Relaxed structures: LaGaO3/CaHf0.25Sn0.75O3 on LaAl0.75Y0.25O3(001)

Each layer is strained to the substrate's lattice, and an alloy is one ordered cell. In a superlattice, the layers' middles were held while the interfaces relaxed.

Bulk CaHf0.25Sn0.75O3, strained in its (001) plane, started from a⁻a⁻c⁺ tilts (CaHf0.25Sn0.75O3), relaxed in r2SCAN:
{"group": "P-1", "cell": {"a": 5.522, "b": 5.522, "c": 8.006, "alpha": 90.09, "beta": 90.22, "gamma": 90.0}, "sites": [["Ca", "2i", 0.0482, 0.5098, 0.25], ["Ca", "2i", 0.453, 0.0124, 0.7482], ["Hf", "1a", 0, 0, 0], ["O", "2i", 0.0335, 0.9032, 0.7488], ["O", "2i", 0.1971, 0.3064, 0.9493], ["O", "2i", 0.1998, 0.3024, 0.5556], ["O", "2i", 0.3004, 0.802, 0.4453], ["O", "2i", 0.3046, 0.8025, 0.0524], ["O", "2i", 0.4646, 0.3979, 0.2509], ["Sn", "1b", 0, 0, 0.5], ["Sn", "1e", 0.5, 0.5, 0], ["Sn", "1h", 0.5, 0.5, 0.5]]}

Bulk CaHf0.25Sn0.75O3, strained in its (001) plane, started from a⁻a⁻c⁻ tilts (CaHf0.25Sn0.75O3), relaxed in r2SCAN:
{"group": "P-1", "cell": {"a": 5.522, "b": 5.522, "c": 8.09, "alpha": 90.17, "beta": 90.24, "gamma": 90.0}, "sites": [["Ca", "2i", 0.0093, 0.5105, 0.7612], ["Ca", "2i", 0.4923, 0.9926, 0.7368], ["Hf", "1a", 0, 0, 0], ["O", "2i", 0.0553, 0.9444, 0.7489], ["O", "2i", 0.1849, 0.3184, 0.0002], ["O", "2i", 0.1935, 0.6932, 0.4439], ["O", "2i", 0.311, 0.8083, 0.0518], ["O", "2i", 0.3153, 0.1847, 0.5002], ["O", "2i", 0.441, 0.56, 0.7492], ["Sn", "1b", 0, 0, 0.5], ["Sn", "1e", 0.5, 0.5, 0], ["Sn", "1h", 0.5, 0.5, 0.5]]}

A superlattice of the two layers (11 Ca, 13 Ga, 3 Hf, 13 La, 72 O and 8 Sn atoms), relaxed in r2SCAN:
120
Lattice="5.522 0 0 0 5.522 0 -0.0361 0.0852 47.2714" pbc="T T T"
Ga 2.743 2.738 0.127
Hf 0.002 5.499 0.121
O 3.859 1.148 0.348
O 4.348 3.854 0.355
Ca 5.443 2.535 2.001
O 2.203 2.949 2.016
Ca 2.814 5.246 1.979
O 0.534 0.189 2.062
O 3.843 1.108 3.552
O 4.419 3.881 3.559
Sn 5.504 0.017 4.038
Sn 2.747 2.771 3.996
O 1.085 1.667 4.469
O 1.647 4.424 4.469
Ca 2.687 0.293 6.004
O 3.317 2.586 5.996
Ca 0.058 3.043 5.996
O 4.96 5.355 6.011
O 1.078 1.712 7.586
O 1.68 4.463 7.6
Hf 5.509 0.031 8.006
Sn 2.748 2.792 8.006
O 3.816 1.121 8.412
O 4.418 3.872 8.426
O 0.518 0.224 10.017
Ca 5.437 2.54 10.022
O 2.181 2.995 10.014
Ca 2.799 5.294 10.008
O 3.833 1.148 11.564
O 4.41 3.908 11.571
Sn 5.502 0.046 12.009
Sn 2.741 2.807 12.009
O 1.073 1.707 12.447
O 1.649 4.467 12.454
Ca 2.684 0.321 14.01
O 3.302 2.62 14.003
Ca 0.046 3.075 13.996
O 4.965 5.391 14.001
O 1.065 1.743 15.581
O 1.666 4.497 15.612
Hf 5.494 0.067 16.006
Sn 2.734 2.822 16.005
O 3.804 1.156 16.422
O 4.402 3.908 16.429
O 0.502 0.278 18.016
Ca 5.418 2.583 18.024
O 2.162 3.009 18.009
Ca 2.784 5.317 18.012
O 4.373 3.963 19.547
O 3.803 1.167 19.607
Sn 5.495 0.079 19.998
Sn 2.718 2.835 19.998
O 1.666 4.536 20.358
O 1.041 1.762 20.481
O 3.211 2.76 22.003
O 5.07 5.436 22.007
La 2.694 0.251 22.16
Ca 0.003 3.038 22.209
O 1.197 1.616 23.679
O 1.498 4.374 23.713
Ga 5.488 0.086 23.97
Ga 2.73 2.856 23.963
O 3.958 1.311 24.257
O 4.237 4.093 24.272
O 0.345 0.141 25.913
La 5.464 2.723 25.897
O 2.349 2.886 25.913
La 2.756 5.48 25.936
O 3.982 1.331 27.574
O 4.243 4.088 27.567
Ga 5.489 0.084 27.852
Ga 2.731 2.841 27.851
O 1.223 1.593 28.143
O 1.48 4.358 28.137
La 2.698 0.202 29.793
O 3.11 2.796 29.793
La -0.005 2.963 29.784
O 5.105 5.553 29.793
O 1.212 1.601 31.441
O 1.476 4.362 31.441
Ga 5.486 0.085 31.73
Ga 2.725 2.846 31.73
O 3.973 1.33 32.018
O 4.237 4.091 32.018
O 0.348 0.137 33.673
La 5.455 2.727 33.673
O 2.341 2.898 33.673
La 2.755 5.488 33.673
O 3.973 1.33 35.327
O 4.237 4.091 35.327
Ga 5.486 0.085 35.615
Ga 2.725 2.846 35.615
O 1.212 1.601 35.904
O 1.476 4.362 35.904
La 2.694 0.204 37.558
O 3.109 2.795 37.558
La -0.006 2.965 37.558
O 5.102 5.556 37.558
O 1.219 1.6 39.211
O 1.474 4.359 39.209
Ga 5.489 0.088 39.491
Ga 2.728 2.85 39.497
O 3.983 1.339 39.783
O 4.236 4.1 39.783
O 0.357 0.136 41.427
La 5.466 2.736 41.424
O 2.347 2.903 41.438
La 2.761 5.497 41.43
O 3.997 1.348 43.073
O 4.236 4.111 43.075
Ga -0.031 0.088 43.354
Ga 2.741 2.858 43.387
O 1.228 1.594 43.653
O 1.474 4.362 43.664
La 2.697 0.245 45.297
O 3.143 2.773 45.321
La -0.005 2.966 45.28
O 5.11 5.561 45.309
O 1.168 1.69 46.938
O 1.588 4.397 46.95
